Relaxed point defects in Sr5Ge2N6 (C2/c)

Each is one defect in a periodic cell, named by the atoms that it adds and removes. Nearby atoms may have rearranged, and its site needn't be the most stable one. Unless it was free, the lattice is the bulk crystal's, which may come from another functional.

N in place of one Ge atom (Ge11N37Sr30, charge +1), loosely relaxed in r2SCAN:
78
Lattice="10.3798 0 0.0042 5.1899 9.8374 0.0021 -2.3932 0 13.3466" pbc="T T T"
Sr 9.731 5.015 0.019
Sr 4.541 1.72 0.071
Sr 4.601 8.325 0.058
N 7.991 0.496 0.868
N 2.825 3.758 0.865
N 8.056 7.077 0.862
Ge 7.891 2.458 1.039
Ge 13.071 5.754 0.997
Ge 7.896 9.047 1.062
N 9.505 3.028 1.745
N 4.321 6.304 1.671
N 9.491 9.641 1.767
N 6.384 3.038 2.024
N 11.561 6.28 1.986
N 6.37 9.547 2.018
Sr 11.474 3.883 2.795
Sr 6.303 0.59 2.913
Sr 6.314 7.109 2.888
Sr 4.526 4.066 3.279
Sr 9.753 7.375 3.307
Sr 9.882 0.74 3.45
Sr 13.274 7.168 3.77
Sr 2.828 0.638 3.932
Sr 8.129 3.741 3.865
N 8.026 6.147 4.671
N 13.211 9.585 4.734
N 4.841 6.159 4.88
N 10.416 2.986 5.006
N 2.404 3.057 4.966
N 10.063 9.594 4.979
N 1.226 2.974 5.635
Ge 6.466 5.64 5.605
Ge 11.68 9.012 5.673
N 6.379 3.678 5.831
N 11.637 7.043 5.83
N 6.472 9.703 5.796
Sr 8.411 8.119 6.631
Sr 4.61 8.157 6.607
Sr 9.83 5.09 6.659
Sr 8.688 1.525 6.768
Sr 4.828 1.622 6.792
Sr 3.456 4.8 6.764
N 1.227 2.883 7.005
Ge 1.448 0.727 7.42
N 6.651 6.063 7.472
N 11.896 9.378 7.567
Ge 6.69 4.105 7.702
Ge 11.866 7.379 7.713
N 3.047 0.483 8.349
N 8.331 3.572 8.359
N 3.096 6.795 8.41
N -0.066 0.396 8.535
N 5.195 3.542 8.698
N 10.356 6.794 8.671
Sr 0.018 2.789 9.44
Sr 5.103 5.981 9.595
Sr 10.181 9.213 9.564
Sr 3.377 9.054 9.94
Sr 8.617 5.742 10.086
Sr 3.548 2.492 10.229
Sr 6.962 2.635 10.433
Sr 6.832 9.374 10.421
Sr 1.708 6.041 10.52
N 6.777 0.224 11.341
N 6.828 6.914 11.344
N 1.662 3.595 11.352
N 8.911 3.464 11.626
N 3.656 0.257 11.671
N 3.698 6.844 11.686
Ge 5.297 0.796 12.344
Ge 0.122 4.075 12.319
Ge 5.319 7.44 12.338
N 5.236 2.797 12.498
N 10.321 6.044 12.481
N 5.233 9.413 12.528
Sr 8.589 1.516 13.31
Sr 3.426 4.829 13.324
Sr 8.535 8.097 13.298

N in place of one Ge atom (Ge11N37Sr30, charge -1), loosely relaxed in r2SCAN:
78
Lattice="10.3798 0 0.0042 5.1899 9.8374 0.0021 -2.3932 0 13.3466" pbc="T T T"
Sr 10.88 1.539 0.014
Sr 4.475 1.696 0.015
Sr 4.567 8.341 0.059
N 8.038 7.075 0.838
N 7.99 0.53 0.86
N 2.814 3.89 0.906
Ge 13.101 5.884 0.994
Ge 7.869 2.468 1.057
Ge 7.874 9.041 1.064
N 4.356 6.367 1.689
N 9.472 3.06 1.761
N 9.469 9.633 1.77
N 6.347 3.035 2.009
N 11.621 6.503 1.973
N 6.345 9.529 2.012
Sr 11.367 4.136 2.664
Sr 6.295 0.586 2.897
Sr 6.347 7.09 2.891
Sr 4.477 4.084 3.251
Sr 9.78 7.419 3.388
Sr 9.99 0.771 3.602
Sr 13.332 7.207 3.829
Sr 2.806 0.661 3.948
Sr 8.089 3.705 3.876
N 1.236 2.563 4.627
N 2.402 3.224 4.58
N 8.056 6.109 4.681
N 13.215 9.624 4.751
N 10.457 3.125 4.919
N 4.889 6.178 4.897
N 10.075 9.634 4.998
Ge 6.487 5.618 5.623
Ge 11.686 9.057 5.694
N 6.392 3.654 5.835
N 11.616 7.089 5.82
N 6.517 9.748 5.93
Sr 9.876 5.055 6.636
Sr 4.743 8.12 6.685
Sr 8.418 8.142 6.685
Sr 8.684 1.4 6.843
Sr 4.681 1.627 6.839
Sr 3.188 4.668 6.756
N 6.717 6.031 7.501
Ge 1.556 0.876 7.559
N 11.939 9.383 7.595
Ge 6.711 4.06 7.69
Ge 11.882 7.387 7.703
N 1.859 2.758 7.799
N 8.365 3.527 8.33
N 3.135 0.173 8.416
N 3.104 6.774 8.388
N -0.051 0.333 8.623
N 5.244 3.506 8.715
N 10.383 6.766 8.653
Sr -0.015 2.71 9.533
Sr 5.07 5.922 9.568
Sr 10.227 9.158 9.639
Sr 3.351 2.453 9.949
Sr 8.57 5.743 9.974
Sr 3.373 9.032 9.974
Sr 6.949 2.614 10.421
Sr 6.855 9.312 10.39
Sr 1.705 5.953 10.458
N 6.784 6.868 11.32
N 6.786 0.263 11.382
N 1.613 3.57 11.444
N 3.636 0.297 11.705
N 8.835 3.568 11.711
N 3.665 6.834 11.672
Ge 5.275 0.855 12.342
Ge 5.284 7.436 12.321
Ge 0.078 4.147 12.365
N 5.332 2.867 12.521
N 10.42 6.142 12.466
N 5.226 9.409 12.524
Sr 7.098 4.946 13.243
Sr 3.303 4.801 13.298
Sr 8.478 8.067 13.309

N in place of one Ge atom (Ge11N37Sr30, charge -3, atomic moments summing to 1.2 μB), loosely relaxed in r2SCAN:
78
Lattice="10.3798 0 0.0042 5.1899 9.8374 0.0021 -2.3932 0 13.3466" pbc="T T T"
Sr 4.55 1.713 0.038
Sr 9.791 5.056 0.027
Sr 4.424 8.252 0.025
N 7.916 0.46 0.803
N 2.762 3.741 0.891
N 7.986 7.095 0.896
Ge 7.82 2.438 0.954
Ge 13.023 5.707 1.094
Ge 7.898 9.073 1.072
N 9.431 3.071 1.534
N 4.267 6.309 1.754
N 9.525 9.596 1.768
N 6.3 2.957 1.915
N 11.465 6.206 2.005
N 6.39 9.666 2
Sr 6.33 0.568 2.934
Sr 11.33 3.686 2.871
Sr 6.201 7.281 2.964
Sr 4.681 4.182 3.289
Sr 9.729 7.368 3.349
Sr 9.86 0.726 3.654
Sr 8.009 3.913 3.739
Sr 2.818 0.614 3.969
Sr 13.155 6.905 3.979
N 2.891 3.024 4.63
N 7.934 6.309 4.642
N 9.772 2.868 4.816
N 2.501 4.246 4.757
N 13.191 9.42 4.75
N 4.881 6.338 4.989
N 10.079 9.634 4.998
Ge 6.481 5.745 5.665
Ge 11.658 8.995 5.72
N 6.267 3.781 5.837
N 11.448 7.062 5.899
N 6.538 9.773 5.867
Sr 10.602 4.455 6.434
Sr 8.628 1.566 6.653
Sr 8.545 7.982 6.679
Sr 4.694 8.264 6.673
Sr 4.607 1.626 6.768
Sr 3.648 4.76 6.925
Ge 1.548 0.875 7.506
N 6.648 6.051 7.578
N 11.929 9.337 7.61
Ge 6.714 4.075 7.689
Ge 11.83 7.335 7.741
N 1.809 2.784 7.77
N 3.127 0.182 8.365
N 8.331 3.496 8.352
N 3.084 6.767 8.425
N -0.039 0.326 8.593
N 5.234 3.513 8.731
N 10.374 6.8 8.778
Sr -0.058 2.658 9.544
Sr 10.207 9.181 9.585
Sr 5.067 5.939 9.654
Sr 8.52 5.703 9.839
Sr 3.306 9.064 9.848
Sr 3.329 2.427 9.943
Sr 6.837 9.257 10.345
Sr 6.905 2.653 10.469
Sr 1.673 5.956 10.495
N 6.769 0.254 11.352
N 1.622 3.567 11.428
N 6.778 6.839 11.369
N 3.609 0.183 11.642
N 8.852 3.546 11.668
N 3.649 6.858 11.703
Ge 5.223 0.798 12.286
N 5.082 2.766 12.421
Ge 0.089 4.101 12.36
Ge 5.281 7.44 12.365
N 5.293 9.408 12.527
N 10.417 6.094 12.564
Sr 8.528 1.499 13.336
Sr 3.369 4.798 13.292
Sr 8.494 8.11 13.309

N in place of one Ge atom (Ge11N37Sr30, charge -5), loosely relaxed in r2SCAN:
78
Lattice="10.3798 0 0.0042 5.1899 9.8374 0.0021 -2.3932 0 13.3466" pbc="T T T"
Sr 9.872 5.118 0.065
Sr 4.575 8.43 0.068
Sr 11.136 1.726 0.189
N 7.822 0.432 0.756
Ge 7.839 2.424 0.94
N 2.586 3.766 0.86
N 7.974 7.105 0.897
Ge 13.016 5.738 1.064
Ge 7.889 9.102 1.059
N 9.442 3.092 1.521
N 4.288 6.336 1.662
N 9.515 9.656 1.718
N 6.313 2.95 1.881
N 11.507 6.364 1.993
N 6.36 9.644 1.983
Sr 6.317 0.597 2.958
Sr 6.212 7.272 2.976
Sr 11.274 3.912 3.098
Sr 9.678 7.43 3.282
Sr 4.673 4.108 3.38
Sr 7.973 3.951 3.697
Sr 10.003 0.769 3.831
Sr 13.246 6.983 3.865
Sr 2.882 0.795 4.013
N 2.655 3.332 4.409
N 7.94 6.371 4.648
N 13.207 9.409 4.728
N 9.648 2.909 4.876
N 4.886 6.252 4.988
N 10.102 9.386 4.962
N 3.703 2.742 5.129
Ge 6.513 5.729 5.685
Ge 11.7 8.846 5.686
N 6.387 9.811 5.846
N 6.614 3.793 5.875
N 11.708 6.868 5.909
Sr 4.988 1.648 6.646
Sr 10.18 4.535 6.618
Sr 3.188 4.598 6.615
Sr 8.384 8.13 6.625
Sr 8.608 1.597 6.67
Sr 4.579 8.19 6.699
Ge 1.457 0.937 7.474
N 6.712 6.108 7.597
N 11.974 9.243 7.562
Ge 6.731 4.124 7.729
N 1.459 2.839 7.819
Ge 11.857 7.27 7.762
N 3.075 0.296 8.307
N 8.316 3.526 8.461
N 3.07 6.717 8.505
N -0.08 0.246 8.612
N 5.216 3.524 8.689
N 10.344 6.816 8.753
Sr 10.186 9.249 9.475
Sr 5.03 5.904 9.59
Sr -0.166 2.544 9.663
Sr 3.235 2.488 9.759
Sr 8.526 5.716 9.911
Sr 3.293 9.018 9.884
Sr 6.829 9.229 10.302
Sr 6.849 2.685 10.516
Sr 1.647 5.989 10.541
N 6.718 0.252 11.294
N 1.598 3.598 11.444
N 6.77 6.833 11.37
N 3.578 0.207 11.567
N 8.798 3.57 11.671
N 3.648 6.858 11.716
Ge 5.19 0.806 12.237
Ge 0.043 4.138 12.337
N 5.048 2.758 12.418
Ge 5.286 7.439 12.356
N 10.296 6.106 12.532
N 5.249 9.404 12.505
Sr 2.265 1.757 13.34
Sr 3.433 4.855 13.335
Sr 8.587 8.171 13.306

N in place of one Ge atom (Ge11N37Sr30, charge +2, atomic moments summing to 0.7 μB), loosely relaxed in r2SCAN:
78
Lattice="10.3798 0 0.0042 5.1899 9.8374 0.0021 -2.3932 0 13.3466" pbc="T T T"
Sr 9.731 5.013 0.018
Sr 4.601 8.309 0.049
Sr 4.535 1.721 0.071
N 8.001 0.502 0.893
N 2.826 3.759 0.87
N 8.048 7.073 0.859
Ge 7.895 2.466 1.042
Ge 13.073 5.759 0.998
Ge 7.889 9.041 1.052
N 4.322 6.302 1.679
N 9.51 3.023 1.767
N 9.475 9.641 1.769
N 6.392 3.051 2.02
N 11.562 6.268 1.989
N 6.358 9.537 2
Sr 11.486 3.872 2.77
Sr 6.273 0.602 2.912
Sr 6.314 7.103 2.885
Sr 4.532 4.078 3.234
Sr 9.801 0.728 3.321
Sr 9.75 7.371 3.293
Sr 13.272 7.173 3.767
Sr 2.791 0.602 3.914
Sr 8.115 3.761 3.851
N 8.032 6.155 4.676
N 13.192 9.59 4.719
N 4.844 6.137 4.886
N 2.424 3.036 4.981
N 10.452 2.952 5.036
N 10.045 9.589 4.977
N 1.26 2.959 5.639
Ge 6.478 5.635 5.608
Ge 11.668 9.009 5.66
N 6.437 3.664 5.838
N 11.642 7.038 5.83
N 6.513 9.672 5.818
Sr 8.436 8.105 6.642
Sr 4.62 8.164 6.594
Sr 9.8 5.108 6.66
Sr 8.575 1.482 6.785
Sr 4.776 1.64 6.775
Sr 3.456 4.865 6.763
N 1.272 2.882 6.996
Ge 1.435 0.686 7.44
N 6.663 6.062 7.472
N 11.886 9.386 7.553
Ge 6.698 4.105 7.709
Ge 11.863 7.391 7.71
N 3.034 0.516 8.373
N 8.34 3.57 8.37
N 3.098 6.818 8.409
N -0.084 0.393 8.523
N 5.196 3.541 8.687
N 10.353 6.808 8.664
Sr 0.002 2.772 9.468
Sr 5.112 5.984 9.594
Sr 10.194 9.234 9.572
Sr 3.384 9.052 9.967
Sr 8.622 5.748 10.093
Sr 3.559 2.502 10.249
Sr 6.958 2.643 10.443
Sr 6.84 9.382 10.446
Sr 1.708 6.046 10.522
N 6.836 6.918 11.348
N 6.784 0.228 11.359
N 1.661 3.595 11.356
N 8.915 3.47 11.63
N 3.665 0.261 11.683
N 3.704 6.849 11.674
Ge 0.125 4.082 12.323
Ge 5.324 7.438 12.336
Ge 5.305 0.797 12.362
N 5.257 2.801 12.507
N 10.332 6.053 12.484
N 5.233 9.415 12.519
Sr 8.6 1.513 13.292
Sr 3.437 4.841 13.32
Sr 8.545 8.096 13.307

N in place of one Ge atom (Ge11N37Sr30, charge -2, atomic moments summing to 0.6 μB), loosely relaxed in r2SCAN:
78
Lattice="10.3798 0 0.0042 5.1899 9.8374 0.0021 -2.3932 0 13.3466" pbc="T T T"
Sr 4.485 1.704 0.036
Sr 4.557 8.331 0.047
N 8.023 7.068 0.845
N 7.968 0.509 0.853
N 2.827 3.877 0.878
Ge 7.859 2.458 1.04
Ge 13.094 5.861 1.003
Ge 7.873 9.039 1.066
N 9.47 3.043 1.718
N 4.342 6.367 1.703
N 9.472 9.624 1.773
N 6.339 3.02 1.992
N 11.606 6.488 1.964
N 6.336 9.537 1.994
Sr 11.399 4.076 2.7
Sr 6.292 0.594 2.916
Sr 6.321 7.12 2.913
Sr 4.493 4.062 3.358
Sr 9.783 7.424 3.407
Sr 9.97 0.854 3.542
Sr 13.314 7.181 3.837
Sr 8.125 3.749 3.853
Sr 2.769 0.695 3.982
N 1.207 2.566 4.572
N 2.437 3.233 4.589
N 8.035 6.157 4.682
N 13.23 9.615 4.75
N 10.402 3.16 4.949
N 4.88 6.191 4.932
N 10.085 9.651 5.007
Ge 6.487 5.637 5.64
Ge 11.698 9.072 5.704
N 6.436 3.667 5.828
N 11.611 7.097 5.824
N 6.532 9.709 5.964
Sr 9.853 5.043 6.59
Sr 3.091 4.637 6.725
Sr 8.423 8.135 6.684
Sr 4.705 8.151 6.672
Sr 8.774 1.475 6.773
Sr 4.639 1.66 6.818
N 6.755 6.023 7.519
Ge 1.565 0.86 7.575
N 11.954 9.381 7.605
Ge 6.721 4.052 7.69
Ge 11.878 7.386 7.703
N 1.874 2.731 7.853
N 8.368 3.522 8.346
N 3.147 0.157 8.43
N 3.1 6.774 8.39
N -0.043 0.329 8.634
N 5.25 3.5 8.709
N 10.385 6.761 8.658
Sr -0.011 2.705 9.533
Sr 5.066 5.919 9.546
Sr 10.229 9.142 9.636
Sr 8.559 5.742 9.949
Sr 3.363 9.034 9.934
Sr 3.365 2.448 9.964
Sr 6.956 2.618 10.416
Sr 6.855 9.298 10.396
Sr 1.711 5.944 10.451
N 6.779 6.854 11.323
N 6.79 0.263 11.377
N 1.619 3.566 11.435
N 3.636 0.285 11.698
N 8.839 3.58 11.702
N 3.665 6.828 11.67
Ge 5.273 0.846 12.334
Ge 5.281 7.43 12.324
Ge 0.087 4.153 12.354
N 5.311 2.852 12.5
N 10.449 6.15 12.467
N 5.24 9.402 12.524
Sr 8.506 1.535 13.348
Sr 3.289 4.809 13.333
Sr 7.123 4.947 13.255
Sr 8.486 8.073 13.311

N in place of one Ge atom (Ge11N37Sr30, charge -4, atomic moments summing to 0.6 μB), loosely relaxed in r2SCAN:
78
Lattice="10.3798 0 0.0042 5.1899 9.8374 0.0021 -2.3932 0 13.3466" pbc="T T T"
Sr 9.853 5.113 0.051
Sr 4.575 8.425 0.07
Sr 11.122 1.71 0.189
N 7.802 0.443 0.769
N 2.603 3.783 0.897
N 7.978 7.103 0.889
Ge 7.832 2.431 0.951
Ge 13.004 5.764 1.055
Ge 7.89 9.094 1.057
N 9.432 3.093 1.544
N 4.287 6.324 1.655
N 9.508 9.652 1.735
N 6.298 2.965 1.891
N 11.504 6.36 2.008
N 6.363 9.628 1.992
Sr 6.319 0.592 2.95
Sr 6.215 7.245 2.95
Sr 11.241 3.911 3.07
Sr 4.584 4.121 3.208
Sr 9.673 7.409 3.299
Sr 7.948 3.916 3.745
Sr 10.011 0.784 3.806
Sr 13.248 7.054 3.839
Sr 2.876 0.717 3.99
N 2.648 3.273 4.448
N 7.915 6.343 4.648
N 13.216 9.453 4.735
N 9.722 2.959 4.868
N 4.851 6.21 4.945
N 10.098 9.401 4.963
N 3.652 2.732 5.142
Ge 6.474 5.701 5.667
Ge 11.706 8.875 5.683
N 6.391 9.826 5.845
N 6.535 3.76 5.877
N 11.732 6.898 5.898
Sr 10.208 4.576 6.639
Sr 8.386 8.089 6.641
Sr 4.957 1.597 6.721
Sr 8.683 1.591 6.683
Sr 3.262 4.66 6.65
Sr 4.609 8.183 6.697
Ge 1.477 0.944 7.478
N 6.667 6.095 7.572
N 11.952 9.27 7.56
Ge 6.725 4.113 7.726
N 1.501 2.851 7.812
Ge 11.861 7.292 7.757
N 3.094 0.289 8.298
N 8.324 3.535 8.447
N 3.074 6.738 8.499
N -0.065 0.264 8.604
N 5.218 3.518 8.697
N 10.345 6.802 8.732
Sr 10.189 9.226 9.506
Sr 5.034 5.908 9.599
Sr -0.149 2.559 9.661
Sr 3.251 2.488 9.786
Sr 8.532 5.717 9.928
Sr 3.306 9.038 9.889
Sr 6.833 9.235 10.303
Sr 6.861 2.676 10.516
Sr 1.648 5.989 10.534
N 6.725 0.248 11.314
N 6.77 6.841 11.364
N 1.606 3.599 11.463
N 3.58 0.213 11.573
N 8.816 3.556 11.686
N 3.645 6.874 11.705
Ge 5.193 0.808 12.246
N 5.053 2.764 12.428
Ge 0.054 4.135 12.357
Ge 5.286 7.445 12.35
N 10.288 6.106 12.53
N 5.244 9.41 12.507
Sr 2.268 1.74 13.333
Sr 3.456 4.848 13.277
Sr 8.575 8.167 13.31

Sr in place of one N atom (Ge12N35Sr31, charge +1), loosely relaxed in r2SCAN:
78
Lattice="10.3798 0 0.0042 5.1899 9.8374 0.0021 -2.3932 0 13.3466" pbc="T T T"
Sr 9.794 5.044 0.041
Sr 4.513 8.299 0.064
N 8.119 0.58 0.921
N 2.648 3.715 0.87
N 8.175 7.075 0.865
Ge 13.045 5.718 1.035
Ge 7.867 2.564 1.053
Ge 7.951 9.025 1.052
N 9.601 9.672 1.541
N 9.468 3.164 1.732
N 4.306 6.264 1.681
N 11.589 6.391 1.997
N 6.339 3.035 2.054
N 6.567 9.477 2.279
Sr 6.399 6.871 2.604
Sr 6.361 0.579 2.825
Sr 11.407 4.065 2.975
Sr 9.703 0.95 3.198
Sr 3.258 1.327 3.23
Sr 9.812 7.469 3.37
Sr 4.733 4.302 3.541
Sr 13.328 7.221 3.831
Sr 8.092 3.919 3.904
N 2.803 3.453 4.667
N 13.114 9.653 4.715
N 8.037 6.424 4.751
Sr 6.854 8.897 4.806
N 9.913 9.672 4.897
N 10.02 2.95 4.988
N 5.072 6.819 4.991
Ge 1.406 2.325 5.449
Ge 11.558 9.082 5.639
Ge 6.514 5.93 5.743
N 6.217 3.994 5.787
N 11.511 7.113 5.824
Sr 8.513 1.535 6.722
Sr 4.45 1.64 6.706
Sr 10.136 4.792 6.683
Sr 3.443 4.738 6.773
Sr 8.779 7.859 7.03
Sr 4.303 8.29 6.952
N 1.617 2.623 7.411
N 11.846 9.365 7.527
Ge 1.429 0.565 7.639
N 6.74 6.125 7.642
Ge 6.652 4.147 7.667
Ge 11.826 7.393 7.715
N 8.282 3.531 8.292
N 3.031 6.755 8.426
N 3.113 0.175 8.468
N 5.147 3.54 8.636
N 10.347 6.799 8.712
N -0.082 0.257 8.814
Sr -0.098 2.655 9.501
Sr 5.043 5.932 9.634
Sr 10.308 9.244 9.677
Sr 3.327 2.428 9.91
Sr 8.529 5.703 10.002
Sr 3.448 9.035 10.281
Sr 6.856 2.666 10.422
Sr 1.654 5.957 10.493
Sr 6.881 9.253 10.494
N 6.812 0.311 11.439
N 1.583 3.523 11.36
N 6.765 6.847 11.359
N 8.824 3.491 11.605
N 3.699 0.229 11.716
N 3.641 6.746 11.756
Ge 0.05 4.06 12.319
Ge 5.3 0.854 12.4
Ge 5.276 7.35 12.382
N 5.124 2.817 12.523
N 10.354 6.027 12.503
N 5.016 9.32 12.576
Sr 3.279 4.717 13.242
Sr 8.591 1.608 13.324
Sr 2.276 1.749 13.269
Sr 8.549 8.035 13.298

Sr in place of one N atom (Ge12N35Sr31, charge +3), relaxed in r2SCAN:
78
Lattice="10.3798 0 0.0042 5.1899 9.8374 0.0021 -2.3932 0 13.3466" pbc="T T T"
Sr 10.922 8.017 0.02
Sr 4.494 8.191 0.037
N 2.804 3.752 0.828
N 7.923 6.97 0.872
N 8.023 0.484 0.972
Ge 7.867 8.94 1.041
Ge 8.01 2.427 1.132
Ge 13.024 5.728 1.06
N 4.247 6.3 1.778
N 9.458 9.527 1.75
N 9.637 2.935 1.884
N 6.34 9.504 1.939
N 11.489 6.231 2.06
N 6.64 3.186 2.201
Sr 8.485 5.107 2.357
Sr 6.161 0.665 2.827
Sr 11.639 3.804 2.853
Sr 6.188 7.205 2.924
Sr 9.762 0.658 3.191
Sr 4.634 4.129 3.43
Sr 9.946 7.506 3.616
Sr 2.82 0.604 3.829
Sr 13.287 7.235 3.866
Sr 7.896 3.011 4.549
N 7.895 0.049 4.722
N 2.785 2.995 4.72
N 8.106 5.916 4.658
N 4.943 6.419 4.97
N 10.004 9.681 5.018
Ge 6.51 5.687 5.64
Ge 1.202 2.507 5.671
Ge 11.647 9.193 5.709
N 11.529 7.196 5.792
N 1.124 0.49 5.861
N 6.044 3.807 5.864
Sr 9.924 5.081 6.645
Sr 4.485 1.764 6.687
Sr 3.457 4.779 6.736
Sr 8.724 8.122 6.804
Sr 4.945 8.093 6.852
Sr 8.726 1.118 7.054
N 6.777 6.062 7.528
N 1.722 2.758 7.554
N 11.919 9.392 7.602
Ge 1.542 0.805 7.717
Ge 6.658 4.047 7.673
Ge 11.925 7.43 7.676
N 8.352 3.441 8.112
N 3.141 0.173 8.402
N 3.145 6.824 8.359
N 10.38 6.803 8.597
N 5.234 3.504 8.746
N 0.05 0.27 8.765
Sr -0.02 2.753 9.512
Sr 5.04 5.858 9.645
Sr 10.323 9.211 9.659
Sr 8.511 5.741 9.799
Sr 3.401 2.429 10
Sr 3.505 8.982 10.203
Sr 6.964 2.521 10.372
Sr 1.678 5.982 10.438
Sr 6.965 9.166 10.465
N 1.672 3.568 11.364
N 6.805 6.74 11.366
N 6.823 0.189 11.463
N 8.941 3.472 11.539
N 3.685 0.313 11.745
N 3.661 6.748 11.693
Ge 0.139 4.105 12.301
Ge 5.296 7.301 12.344
Ge 5.324 0.825 12.423
N 10.364 6.066 12.524
N 5.298 9.302 12.499
N 5.518 2.81 12.607
Sr 7.513 4.837 13.009
Sr 1.89 1.555 13.246
Sr 8.539 1.464 13.3
Sr 3.28 4.713 13.302

Sr in place of one N atom (Ge12N35Sr31, charge +5), loosely relaxed in r2SCAN:
78
Lattice="10.3798 0 0.0042 5.1899 9.8374 0.0021 -2.3932 0 13.3466" pbc="T T T"
Sr 10.942 8.02 0.021
Sr 4.499 8.17 0.012
N 2.812 3.777 0.832
N 7.929 6.972 0.871
N 8.032 0.47 0.966
Ge 13.051 5.763 1.046
Ge 7.862 8.939 1.004
Ge 7.982 2.41 1.145
N 9.447 9.543 1.704
N 4.27 6.315 1.786
N 6.358 9.523 1.93
N 9.588 2.915 1.967
N 11.512 6.26 2.032
N 6.588 3.144 2.196
Sr 8.373 5.07 2.366
Sr 6.158 0.62 2.789
Sr 11.607 3.851 2.758
Sr 6.2 7.235 2.915
Sr 9.679 0.573 3.086
Sr 4.631 4.178 3.351
Sr 9.914 7.481 3.555
Sr 2.852 0.667 3.684
Sr 13.286 7.22 3.881
Sr 7.802 2.928 4.566
N 7.874 0.062 4.749
N 2.698 3.191 4.675
N 8.148 5.87 4.682
N 9.952 9.691 4.948
N 4.975 6.428 4.963
Ge 6.533 5.67 5.625
Ge 11.589 9.176 5.648
N 11.493 7.206 5.775
N 1.094 0.635 5.853
Ge 1.606 2.422 5.85
N 6.009 3.8 5.869
Sr 9.983 5.086 6.662
Sr 4.727 1.634 6.842
Sr 3.588 4.83 6.758
Sr 8.781 8.11 6.79
Sr 5.008 8.047 6.878
Sr 8.608 1.009 7.136
N 6.754 6.052 7.525
N 1.718 2.816 7.64
N 11.691 9.427 7.56
Ge 6.679 4.051 7.669
Ge 11.903 7.459 7.658
Ge 1.505 0.785 7.81
N 8.379 3.402 8.026
N 3.159 6.923 8.319
N 3.123 0.185 8.395
N 10.382 6.763 8.573
N 0.024 0.257 8.777
N 5.265 3.504 8.76
Sr -0.055 2.752 9.559
Sr 5.052 5.864 9.653
Sr 10.302 9.147 9.726
Sr 8.513 5.734 9.823
Sr 3.435 2.443 10.071
Sr 3.528 8.97 10.278
Sr 6.961 2.535 10.403
Sr 1.693 5.962 10.403
Sr 6.962 9.168 10.517
N 1.659 3.559 11.361
N 6.809 6.744 11.363
N 6.819 0.193 11.454
N 8.93 3.502 11.549
N 3.689 0.32 11.745
N 3.667 6.716 11.679
Ge 0.137 4.127 12.301
Ge 5.293 7.28 12.343
Ge 5.33 0.82 12.426
N 10.422 6.089 12.507
N 5.238 9.287 12.473
N 5.518 2.81 12.626
Sr 7.477 4.858 13.012
Sr 8.535 1.459 13.288
Sr 1.905 1.586 13.253
Sr 3.268 4.715 13.279

Sr in place of one N atom (Ge12N35Sr31, charge -1), loosely relaxed in r2SCAN:
78
Lattice="10.3798 0 0.0042 5.1899 9.8374 0.0021 -2.3932 0 13.3466" pbc="T T T"
Sr 4.57 1.75 0.024
Sr 9.824 5.102 0.02
Sr 4.516 8.351 0.134
N 2.682 3.747 0.796
N 8.205 7.109 0.844
N 8.126 0.654 0.887
Ge 7.88 2.644 0.959
Ge 13.024 5.734 0.991
Ge 7.955 9.047 1.067
N 9.507 3.197 1.629
N 4.289 6.248 1.646
N 9.612 9.653 1.641
N 6.376 3.11 1.975
N 11.562 6.364 1.979
N 6.49 9.418 2.212
Sr 6.431 6.8 2.543
Sr 6.406 0.629 2.869
Sr 11.475 4 2.93
Sr 9.684 1.058 3.08
Sr 9.827 7.472 3.441
Sr 3.236 1.007 3.542
Sr 4.676 4.167 3.476
Sr 8.082 4.019 3.831
Sr 13.332 7.219 3.758
N 2.799 3.266 4.716
N 7.887 6.562 4.738
Sr 6.104 8.853 4.691
N 13.355 9.626 4.758
N 9.988 3.125 4.874
N 10.182 9.687 4.946
N 4.879 6.569 5.047
Ge 1.256 2.277 5.41
Ge 6.451 5.893 5.743
Ge 11.777 9.083 5.685
N 6.271 3.94 5.773
N 11.618 7.097 5.838
Sr 4.544 1.646 6.703
Sr 8.676 1.579 6.688
Sr 3.484 4.782 6.679
Sr 10.191 4.752 6.732
Sr 8.736 7.984 6.856
Sr 4.314 8.201 7.08
N 1.319 2.561 7.355
Ge 1.429 0.522 7.602
N 12.002 9.317 7.6
Ge 6.659 4.109 7.656
N 6.643 6.095 7.652
Ge 11.83 7.356 7.732
N 8.3 3.549 8.299
N 3.127 0.259 8.473
N 3.007 6.658 8.471
N 5.158 3.475 8.62
N 10.307 6.818 8.673
N -0.065 0.187 8.826
Sr -0.079 2.605 9.511
Sr 5.007 5.842 9.686
Sr 10.279 9.226 9.653
Sr 8.489 5.723 9.932
Sr 3.39 2.426 10.039
Sr 3.412 9.015 10.262
Sr 6.883 2.63 10.388
Sr 1.612 6.007 10.513
Sr 6.885 9.247 10.48
N 1.581 3.572 11.328
N 6.739 6.849 11.329
N 6.796 0.299 11.426
N 8.817 3.496 11.569
N 3.672 0.227 11.73
N 3.616 6.796 11.78
Ge 0.032 4.095 12.274
Ge 5.281 0.861 12.378
N 5.084 2.827 12.412
Ge 5.275 7.377 12.374
N 10.277 6.064 12.467
N 5.091 9.366 12.562
Sr 3.243 4.724 13.218
Sr 8.623 1.633 13.293
Sr 8.522 8.072 13.318
